Relaxed point defects in Cs2NaBiBr6 (Fm-3m)

Each is one defect in a periodic cell, named by the atoms that it adds and removes. Nearby atoms may have rearranged, and its site needn't be the most stable one. Unless it was free, the lattice is the bulk crystal's, which may come from another functional.

Se in place of one Br atom (Bi5Br29Cs10Na5Se, charge -1), loosely relaxed in r2SCAN+rVV10:
50
Lattice="0 11.3333 0 -11.3333 5.6666 -5.6666 -5.6666 5.6666 11.3333" pbc="T T T"
Br -11.21 14.149 -5.485
Cs -8.393 14.38 -2.899
Br -5.797 5.775 -2.783
Cs -8.441 8.444 -2.835
Br -11.732 11.173 -2.828
Br -11.057 17.065 -2.794
Br -8.471 11.62 -0.383
Br -2.835 5.886 -0.288
Br -5.374 14.154 -0.157
Na -5.722 5.667 0.04
Bi -0.017 5.668 0.027
Na -11.322 11.315 -0.019
Bi -5.642 11.329 -0.047
Br -11.589 14.166 -0.023
Bi -11.348 17.001 0.031
Br -10.986 8.479 0.059
Br -5.98 8.51 0.116
Br -14.169 11.122 0.311
Br -2.833 11.065 0.296
Br -8.528 5.366 0.439
Cs -2.857 2.76 2.691
Br -5.247 5.642 2.831
Br -11.134 11.307 2.792
Br -5.883 11.432 2.78
Br -11.853 17.013 2.825
Cs -2.799 8.466 2.864
Cs -14.19 14.072 2.921
Cs -8.508 8.661 2.962
Cs -8.582 13.986 2.955
Cs -14.162 19.962 3.017
Br -8.464 17.108 5.242
Br -2.816 11.542 5.278
Se -14.179 11.465 5.529
Bi -5.64 5.634 5.645
Br -11.204 14.227 5.592
Br -5.757 14.167 5.591
Na -11.358 17.015 5.645
Br -11.389 8.472 5.714
Br -5.397 8.483 5.687
Na -16.984 11.337 5.66
Na -5.626 11.308 5.697
Bi -11.629 11.374 5.655
Br -8.383 11.242 5.823
Br -14.204 16.901 6.122
Cs -8.495 8.599 8.321
Cs -8.491 14.015 8.312
Br -6.036 5.574 8.466
Br -5.253 11.437 8.542
Br -10.893 16.878 8.479
Br -5.948 8.502 11.172

Se in place of one Br atom (Bi5Br29Cs10Na5Se, charge +1), loosely relaxed in r2SCAN+rVV10:
50
Lattice="0 11.3333 0 -11.3333 5.6666 -5.6666 -5.6666 5.6666 11.3333" pbc="T T T"
Bi -11.358 11.343 -5.58
Br -11.268 14.172 -5.493
Br -9.502 5.714 -3.558
Br -5.734 5.661 -2.776
Cs -8.256 8.937 -2.779
Br -11.307 11.292 -2.757
Cs -8.269 13.783 -2.788
Br -11.147 8.476 -0.056
Br -11.426 14.185 -0.149
Na -5.706 5.662 0.022
Br -2.838 5.76 -0.02
Br -5.772 8.504 0.043
Br -5.565 14.157 -0.009
Bi -11.31 16.993 -0.009
Br -0.144 2.839 0.074
Bi -5.647 11.336 0.108
Br -8.525 11.422 0.14
Na -11.386 11.338 0.197
Br -8.52 5.509 0.298
Br -2.849 11.209 0.356
Br -11.668 16.981 2.642
Cs -2.958 3 2.788
Br -5.643 5.631 2.823
Cs -14.425 14.274 2.821
Cs -14.398 19.766 2.811
Cs -2.957 8.302 2.853
Cs -8.454 8.493 2.858
Br -5.786 11.354 2.875
Cs -8.435 14.134 2.942
Br -12.233 11.385 3.034
Br -2.766 11.434 5.218
Br -8.531 17.093 5.457
Br -2.88 5.516 5.598
Bi -5.703 5.651 5.641
Br -11.375 8.486 5.586
Br -5.575 8.489 5.641
Br -8.489 11.23 5.558
Se -14.196 11.414 5.579
Br -14.156 16.941 5.629
Na -5.627 11.323 5.713
Br -11.195 14.175 5.659
Br -5.777 14.154 5.688
Na -11.325 16.996 5.689
Bi -11.375 11.331 5.774
Cs -8.486 8.546 8.432
Br -5.784 5.67 8.485
Br -5.694 11.359 8.547
Cs -8.49 14.145 8.507
Br -11.099 17.011 8.551
Na -5.796 17.008 11.26

Se in place of one Br atom (Bi5Br29Cs10Na5Se, atomic moments summing to 0.6 μB), relaxed in r2SCAN+rVV10:
50
Lattice="0 11.3333 0 -11.3333 5.6666 -5.6666 -5.6666 5.6666 11.3333" pbc="T T T"
Cs -8.602 8.644 -2.996
Br -11.286 11.579 -2.885
Br -11.01 16.796 -2.87
Br -6.003 5.971 -2.788
Br -5.831 11.015 -2.799
Cs -8.374 14.057 -2.806
Br -5.328 14.143 -0.411
Br -2.865 5.83 -0.105
Br -10.814 8.471 -0.106
Br -2.868 11.106 -0.112
Na -5.749 5.674 0.042
Na -11.304 11.326 0.027
Na -0.077 11.342 -0.029
Bi -5.711 11.363 0.022
Bi -11.253 16.977 -0.015
Br -0.09 2.858 0.121
Br -11.771 14.182 0.105
Br -8.515 11.754 0.181
Br -8.511 16.398 0.248
Br -5.987 8.53 0.41
Cs -2.776 2.905 2.613
Cs -2.753 8.554 2.725
Br -5.564 11.758 2.805
Br -11.411 17.167 2.827
Cs -14.204 19.732 2.754
Br -5.701 5.269 2.868
Br -11.567 11.116 2.9
Cs -14.071 14.282 2.918
Cs -8.613 8.507 3.045
Cs -8.519 14.095 3.137
Br -5.393 8.463 5.323
Br -2.73 11.752 5.415
Br -2.779 5.266 5.503
Br -11.294 14.177 5.531
Se -14.161 11.311 5.631
Na -5.576 11.323 5.606
Bi -5.567 5.618 5.669
Br -8.411 11.217 5.725
Bi -11.411 11.31 5.735
Na -11.283 17.01 5.693
Br -14.165 17.056 5.653
Br -8.432 17.09 5.798
Br -11.269 8.486 6.008
Br -5.859 14.171 6.07
Cs -8.275 8.486 8.415
Br -5.505 11.063 8.446
Br -5.33 5.984 8.492
Cs -8.688 14.091 8.451
Br -5.673 14.174 10.933
Bi -5.672 11.39 11.262

Se in place of one Br atom (Bi5Br29Cs10Na5Se, charge +3), loosely relaxed in r2SCAN+rVV10:
50
Lattice="0 11.3333 0 -11.3333 5.6666 -5.6666 -5.6666 5.6666 11.3333" pbc="T T T"
Br -10.325 5.679 -3.214
Br -6.512 5.801 -3.01
Br -11.13 11.056 -2.862
Br -5.723 11.216 -2.789
Cs -8.444 13.85 -2.527
Cs -8.388 8.855 -1.762
Br -11.339 14.169 -0.315
Br -5.679 14.207 -0.176
Br -2.618 5.036 -0.069
Na -5.48 5.707 -0.082
Na -11.332 11.344 -0.014
Bi -11.261 16.986 0.008
Br -0.636 8.28 0.098
Br -11.4 8.464 0.143
Br -5.349 8.533 0.138
Bi -5.583 11.422 0.105
Br -2.754 11.604 0.16
Br -8.454 5.733 0.277
Br -8.477 11.477 0.456
Cs -14.202 14.122 2.211
Cs -14.341 19.623 2.354
Cs -8.324 14.341 2.714
Br -11.539 16.784 2.689
Br -5.627 5.599 2.785
Cs -8.307 8.466 2.801
Br -11.894 11.155 2.816
Cs -2.921 2.873 2.928
Cs -2.995 8.354 2.948
Br -5.61 11.454 2.879
Br -2.748 11.284 5.301
Br -2.9 5.59 5.51
Bi -11.351 11.152 5.491
Br -15.976 13.846 5.466
Bi -5.749 5.566 5.585
Br -5.881 8.436 5.595
Br -8.789 11.929 5.561
Br -12.279 14.063 5.585
Br -8.627 16.752 5.574
Br -14.173 17.969 5.551
Br -10.669 8.527 5.683
Na -5.681 11.245 5.699
Br -5.775 14.082 5.656
Bi -16.864 17.017 5.672
Na -11.511 17.037 5.698
Se -14.194 12.673 6.767
Br -5.52 5.541 8.457
Cs -8.325 8.209 8.515
Br -5.557 11.072 8.507
Cs -8.557 14.36 8.499
Na -5.707 16.711 11.194

Se in place of one Br atom (Bi5Br29Cs10Na5Se, charge +2, atomic moments summing to 0.7 μB), relaxed in r2SCAN+rVV10:
50
Lattice="0 11.3333 0 -11.3333 5.6666 -5.6666 -5.6666 5.6666 11.3333" pbc="T T T"
Bi -11.345 11.283 -5.581
Br -11.361 8.437 -5.514
Br -11.12 14.132 -5.529
Br -9.352 5.68 -3.668
Br -11.313 11.273 -2.754
Cs -8.281 8.953 -2.674
Cs -8.469 13.695 -2.562
Br -11.076 8.451 -0.079
Br -5.543 14.148 -0.063
Br -8.543 5.342 -0.008
Na -5.704 5.656 -0.001
Br -5.727 8.486 0.018
Br -11.654 14.163 -0.037
Bi -11.356 16.987 0.026
Br -2.818 5.735 0.103
Bi -5.667 11.35 0.119
Na -11.472 11.296 0.183
Br -2.839 11.217 0.278
Br -8.561 11.396 0.311
Cs -8.343 8.272 2.605
Cs -14.447 14.457 2.634
Cs -2.923 2.932 2.732
Br -11.418 17.008 2.696
Cs -14.492 19.69 2.71
Br -5.766 5.515 2.819
Cs -2.941 8.311 2.801
Br -5.609 11.448 2.886
Cs -8.421 14.189 2.853
Br -12.421 11.477 3.118
Br -8.471 10.73 5.309
Se -14.018 11.383 5.447
Br -2.96 5.292 5.541
Br -5.402 8.506 5.492
Br -2.822 11.616 5.48
Bi -5.759 5.688 5.645
Br -14.15 16.748 5.599
Br -8.586 17.501 5.609
Br -12.108 8.721 5.72
Na -5.696 11.379 5.72
Br -10.858 14.231 5.719
Na -11.367 17.154 5.739
Bi -11.076 11.445 5.788
Br -6.17 14.197 5.827
Br -5.619 5.81 8.494
Br -11.016 11.397 8.507
Cs -8.428 8.464 8.611
Br -5.871 11.301 8.556
Br -11.2 17.044 8.564
Cs -8.441 14.323 8.772
Na -5.763 16.939 11.27
